Relaxed structures: Fm-3m VN(100) on P4/mmm BaNb4O6(001)

2 cells of VN(100) on 1 of BaNb4O6(001), with [010] along [100]; the film is strained by +2.0% and +2.0% in the plane and −0.9% along its normal. The learned potential PET-MAD placed the film on the substrate, for up to three pairs of terminations. DFT then relaxed up to 6 Å on each side of the interface, with the rest of the substrate held and the rest of the film rigid, and the same atoms of each slab alone.

The interface (2 Ba, 12 N, 8 Nb, 12 O and 12 V atoms), relaxed in r2SCAN+rVV10:
46
Lattice="4.1809 0 0 0 4.1809 0 0 0 40.32" pbc="T T F"
O 2.086 2.09 6.869
Ba 0.002 0.001 6.976
O 4.18 2.092 8.815
O 2.088 4.18 8.815
Nb 2.091 2.091 8.909
Nb 2.092 0.003 10.948
Nb 4.179 2.088 10.947
O 4.18 4.178 10.923
Nb 2.09 2.09 12.963
O 2.09 0 13.054
O 0 2.09 13.054
Ba 0 0 15.041
O 2.09 2.09 15.041
O 2.095 0.003 17.025
O 0.004 2.094 17.025
Nb 2.094 2.094 17.113
O 0.003 0.003 19.127
Nb 2.092 0.002 19.133
Nb 0.003 2.092 19.133
Nb 2.095 2.096 21.135
O 2.103 0.004 21.23
O 0.004 2.103 21.23
N 0.028 0.026 23.307
N 2.075 2.075 23.267
V 4.117 2.193 23.383
V 2.197 4.118 23.383
N 2.063 0.1 25.312
N 0.101 2.062 25.311
V 2.247 2.247 25.301
V 4.088 4.089 25.313
N 0.093 0.092 27.338
N 2.08 2.079 27.308
V 4.11 2.24 27.303
V 2.242 4.107 27.305
V 0.036 0.041 29.31
N 2.126 0.041 29.31
N 0.036 2.131 29.31
V 2.126 2.131 29.31
N 0.046 0.042 31.332
N 2.137 2.132 31.332
V 2.137 0.041 31.415
V 0.047 2.132 31.415
V 0.038 0.042 33.213
V 2.128 2.132 33.213
N 2.132 0.043 33.44
N 0.042 2.134 33.44

The strained slab of Fm-3m VN(100) alone (12 N and 12 V atoms), relaxed in r2SCAN+rVV10:
24
Lattice="4.1809 0 0 0 4.1809 0 0 0 24" pbc="T T F"
N 0.058 0.05 6.873
N 2.151 2.144 6.874
V 4.177 2.204 7.11
V 2.211 4.171 7.109
N 2.079 0.122 8.976
N 0.129 2.07 8.975
V 2.265 2.258 8.967
V 4.124 4.116 8.966
N 0.11 0.102 10.979
N 2.099 2.092 10.979
V 4.13 2.253 10.997
V 2.262 4.122 10.999
V 0.055 0.052 12.979
N 2.145 0.052 12.979
N 0.055 2.142 12.979
V 2.145 2.142 12.979
N 0.065 0.052 15.001
N 2.155 2.143 15.001
V 2.156 0.052 15.084
V 0.066 2.142 15.084
V 0.056 0.053 16.882
V 2.147 2.143 16.882
N 2.151 0.054 17.109
N 0.061 2.144 17.109

The interface (2 Ba, 12 N, 8 Nb, 12 O and 12 V atoms), relaxed in r2SCAN+rVV10:
46
Lattice="4.1809 0 0 0 4.1809 0 0 0 40.32" pbc="T T F"
O 2.089 0.001 6.753
O 0 2.088 6.755
Nb 2.097 2.096 6.874
Nb 0.002 2.088 8.809
Nb 2.094 4.172 8.81
O 0.003 4.178 8.914
Nb 2.092 2.09 10.896
O 0 2.087 10.967
O 2.091 4.18 10.968
Ba 0 0 12.944
O 2.09 2.09 12.944
O 2.09 0 14.93
O 0 2.09 14.93
Nb 2.09 2.09 15.022
Nb 4.179 2.09 17.033
Nb 2.091 4.178 17.033
O 0.001 4.18 17.055
O 2.088 0.003 19.143
O 0.007 2.086 19.143
Nb 2.095 2.091 19.092
Ba 4.137 4.138 20.898
O 2.169 2.151 21.208
N 2.324 0.161 23.337
V 2.161 2.136 23.272
N 0.189 2.291 23.337
V 0.312 0.278 23.682
N 2.331 2.298 25.337
V 2.207 0.269 25.402
V 0.302 2.166 25.402
N 0.139 0.101 25.506
N 2.328 0.097 27.431
V 2.167 2.131 27.393
N 0.133 2.291 27.431
V 0.312 0.274 27.492
N 0.188 0.155 29.431
V 2.278 0.155 29.431
V 0.188 2.246 29.431
N 2.278 2.246 29.431
V 0.199 0.156 31.536
N 2.288 0.156 31.453
N 0.198 2.247 31.453
V 2.289 2.246 31.536
V 2.28 0.157 33.334
V 0.19 2.247 33.334
N 0.194 0.158 33.561
N 2.284 2.248 33.561
